Relaxed crystal structures

Mn3Rh2Ir2 (I4/mmm), relaxed in r2SCAN:
{"group": "I4/mmm", "cell": {"a": 2.731, "c": 25.505}, "sites": [["Mn", "2a", 0, 0, 0], ["Mn", "4e", 0, 0, 0.1422], ["Rh", "4e", 0, 0, 0.2872], ["Ir", "4e", 0, 0, 0.4291]]}

Mn5RhIr4Pd (I4mm), relaxed in r2SCAN:
{"group": "I4mm", "cell": {"a": 2.745, "c": 40.076}, "sites": [["Pd", "2a", 0, 0, 0], ["Ir", "2a", 0, 0, 0.0924], ["Ir", "2a", 0, 0, 0.182], ["Ir", "2a", 0, 0, 0.272], ["Ir", "2a", 0, 0, 0.362], ["Rh", "2a", 0, 0, 0.4503], ["Mn", "2a", 0, 0, 0.5468], ["Mn", "2a", 0, 0, 0.6371], ["Mn", "2a", 0, 0, 0.727], ["Mn", "2a", 0, 0, 0.8169], ["Mn", "2a", 0, 0, 0.9069]]}

CrMn5RhIr5Pd (I4mm), relaxed in r2SCAN:
{"group": "I4mm", "cell": {"a": 2.736, "c": 47.595}, "sites": [["Pd", "2a", 0, 0, 0], ["Ir", "2a", 0, 0, 0.078], ["Ir", "2a", 0, 0, 0.1537], ["Ir", "2a", 0, 0, 0.2298], ["Ir", "2a", 0, 0, 0.3057], ["Ir", "2a", 0, 0, 0.3821], ["Rh", "2a", 0, 0, 0.4578], ["Mn", "2a", 0, 0, 0.5394], ["Mn", "2a", 0, 0, 0.6157], ["Mn", "2a", 0, 0, 0.6918], ["Mn", "2a", 0, 0, 0.7677], ["Mn", "2a", 0, 0, 0.8439], ["Cr", "2a", 0, 0, 0.9204]]}

VMn5RhIr5Pd (I4mm), relaxed in r2SCAN:
{"group": "I4mm", "cell": {"a": 2.75, "c": 47.238}, "sites": [["Pd", "2a", 0, 0, 0], ["Ir", "2a", 0, 0, 0.078], ["Ir", "2a", 0, 0, 0.154], ["Ir", "2a", 0, 0, 0.2301], ["Ir", "2a", 0, 0, 0.3062], ["Ir", "2a", 0, 0, 0.384], ["Rh", "2a", 0, 0, 0.457], ["Mn", "2a", 0, 0, 0.5395], ["Mn", "2a", 0, 0, 0.6159], ["Mn", "2a", 0, 0, 0.6921], ["Mn", "2a", 0, 0, 0.7682], ["Mn", "2a", 0, 0, 0.8443], ["V", "2a", 0, 0, 0.9208]]}

V2Mn7Rh2Ir8 (Immm), relaxed in r2SCAN:
{"group": "Immm", "cell": {"a": 2.742, "b": 3.595, "c": 52.347}, "sites": [["V", "4i", 0, 0, 0.2111], ["Mn", "2a", 0, 0, 0], ["Mn", "4i", 0, 0, 0.0525], ["Mn", "4i", 0, 0, 0.1048], ["Mn", "4i", 0, 0, 0.1569], ["Rh", "4i", 0, 0, 0.2644], ["Ir", "4i", 0, 0, 0.3161], ["Ir", "4i", 0, 0, 0.3688], ["Ir", "4i", 0, 0, 0.4214], ["Ir", "4i", 0, 0, 0.4738]]}

CrMn5RhIr5Pd (P4/mmm), relaxed in r2SCAN:
{"group": "P4/mmm", "cell": {"a": 3.871, "c": 47.841}, "sites": [["Cr", "1a", 0, 0, 0], ["Cr", "1c", 0.5, 0.5, 0], ["Cr", "2g", 0, 0, 0.0783], ["Ir", "2h", 0.5, 0.5, 0.078], ["Mn", "2g", 0, 0, 0.1553], ["Mn", "2h", 0.5, 0.5, 0.1558], ["Mn", "2g", 0, 0, 0.2311], ["Mn", "2h", 0.5, 0.5, 0.2312], ["Mn", "2g", 0, 0, 0.3068], ["Mn", "2h", 0.5, 0.5, 0.3068], ["Mn", "2g", 0, 0, 0.3822], ["Mn", "2h", 0.5, 0.5, 0.3822], ["Mn", "2g", 0, 0, 0.4619], ["Mn", "2h", 0.5, 0.5, 0.4619], ["Ir", "4i", 0, 0.5, 0.0391], ["Ir", "4i", 0, 0.5, 0.1169], ["Ir", "4i", 0, 0.5, 0.1934], ["Ir", "4i", 0, 0.5, 0.2689], ["Rh", "4i", 0, 0.5, 0.344], ["Pd", "4i", 0, 0.5, 0.4219], ["Ir", "2e", 0, 0.5, 0.5]]}

Mn5RhIr4Pd (P4/mmm), relaxed in r2SCAN:
{"group": "P4/mmm", "cell": {"a": 3.873, "c": 40.245}, "sites": [["Pd", "2f", 0, 0.5, 0], ["Mn", "2g", 0, 0, 0.0493], ["Pd", "2h", 0.5, 0.5, 0.0487], ["Rh", "4i", 0, 0.5, 0.0971], ["Mn", "2g", 0, 0, 0.1409], ["Mn", "2h", 0.5, 0.5, 0.1408], ["Mn", "2g", 0, 0, 0.2306], ["Mn", "2h", 0.5, 0.5, 0.2307], ["Mn", "2g", 0, 0, 0.3204], ["Mn", "2h", 0.5, 0.5, 0.3204], ["Mn", "2g", 0, 0, 0.4102], ["Mn", "2h", 0.5, 0.5, 0.4102], ["Mn", "1b", 0, 0, 0.5], ["Mn", "1d", 0.5, 0.5, 0.5], ["Ir", "4i", 0, 0.5, 0.1858], ["Ir", "4i", 0, 0.5, 0.2755], ["Ir", "4i", 0, 0.5, 0.3653], ["Ir", "4i", 0, 0.5, 0.4551]]}

Mn5RhIr4Pd (P4/nmm), relaxed in r2SCAN:
{"group": "P4/nmm", "origin": 2, "cell": {"a": 2.745, "c": 40.098}, "sites": [["Pd", "2c", 0.25, 0.25, 0.0254], ["Ir", "2c", 0.25, 0.25, 0.1175], ["Ir", "2c", 0.25, 0.25, 0.207], ["Ir", "2c", 0.25, 0.25, 0.2969], ["Ir", "2c", 0.25, 0.25, 0.3868], ["Rh", "2c", 0.25, 0.25, 0.4765], ["Mn", "2c", 0.25, 0.25, 0.9283], ["Mn", "2c", 0.25, 0.25, 0.8379], ["Mn", "2c", 0.25, 0.25, 0.7481], ["Mn", "2c", 0.25, 0.25, 0.6582], ["Mn", "2c", 0.25, 0.25, 0.5682]]}
